Relaxed structures: Zr6C3N2

In Zr6C3N2, every C atom was replaced by B or Sn. Each began in the structure of Zr6C3N2, and the atoms and the lattice relaxed within its symmetry.

Zr6C3N2 (C2/m), relaxed in PBEsol (VASP):
{"group": "C2/m", "cell": {"a": 5.691, "b": 9.833, "c": 5.655, "beta": 109.62}, "sites": [["C", "2a", 0, 0, 0], ["C", "4g", 0, 0.3326, 0], ["N", "4h", 0, 0.1669, 0.5], ["Zr", "4i", 0.2384, 0, 0.7616], ["Zr", "8j", 0.2404, 0.1746, 0.2473]]}

Zr6B3N2 (C2/m), relaxed in PBEsol (VASP):
{"group": "C2/m", "cell": {"a": 5.814, "b": 10.05, "c": 5.762, "beta": 109.58}, "sites": [["B", "2a", 0, 0, 0], ["B", "4g", 0, 0.3353, 0], ["N", "4h", 0, 0.1675, 0.5], ["Zr", "4i", 0.2332, 0, 0.7469], ["Zr", "8j", 0.2435, 0.1742, 0.2563]]}

Zr6Sn3N2 (C2/m), relaxed in PBEsol (VASP):
{"group": "C2/m", "cell": {"a": 5.72, "b": 9.918, "c": 7.525, "beta": 104.46}, "sites": [["N", "4h", 0, 0.1668, 0.5], ["Sn", "2a", 0, 0, 0], ["Sn", "4g", 0, 0.3405, 0], ["Zr", "4i", 0.206, 0, 0.6692], ["Zr", "8j", 0.2329, 0.3237, 0.6719]]}

Zr6B3N2 (C2/m), held on the lattice of Zr6C3N2, relaxed in r2SCAN (VASP):
{"group": "C2/m", "cell": {"a": 5.738, "b": 9.915, "c": 5.702, "beta": 109.62}, "sites": [["B", "2a", 0, 0, 0], ["B", "4g", 0, 0.3343, 0], ["N", "4h", 0, 0.1673, 0.5], ["Zr", "4i", 0.2357, 0, 0.7477], ["Zr", "8j", 0.2451, 0.1729, 0.2563]]}

Zr6B3N2 (C2/m), held on the lattice of Zr6C3N2, relaxed in PBEsol (VASP):
{"group": "C2/m", "cell": {"a": 5.691, "b": 9.833, "c": 5.655, "beta": 109.62}, "sites": [["B", "2a", 0, 0, 0], ["B", "4g", 0, 0.3344, 0], ["N", "4h", 0, 0.1673, 0.5], ["Zr", "4i", 0.2358, 0, 0.7454], ["Zr", "8j", 0.2461, 0.1724, 0.2581]]}
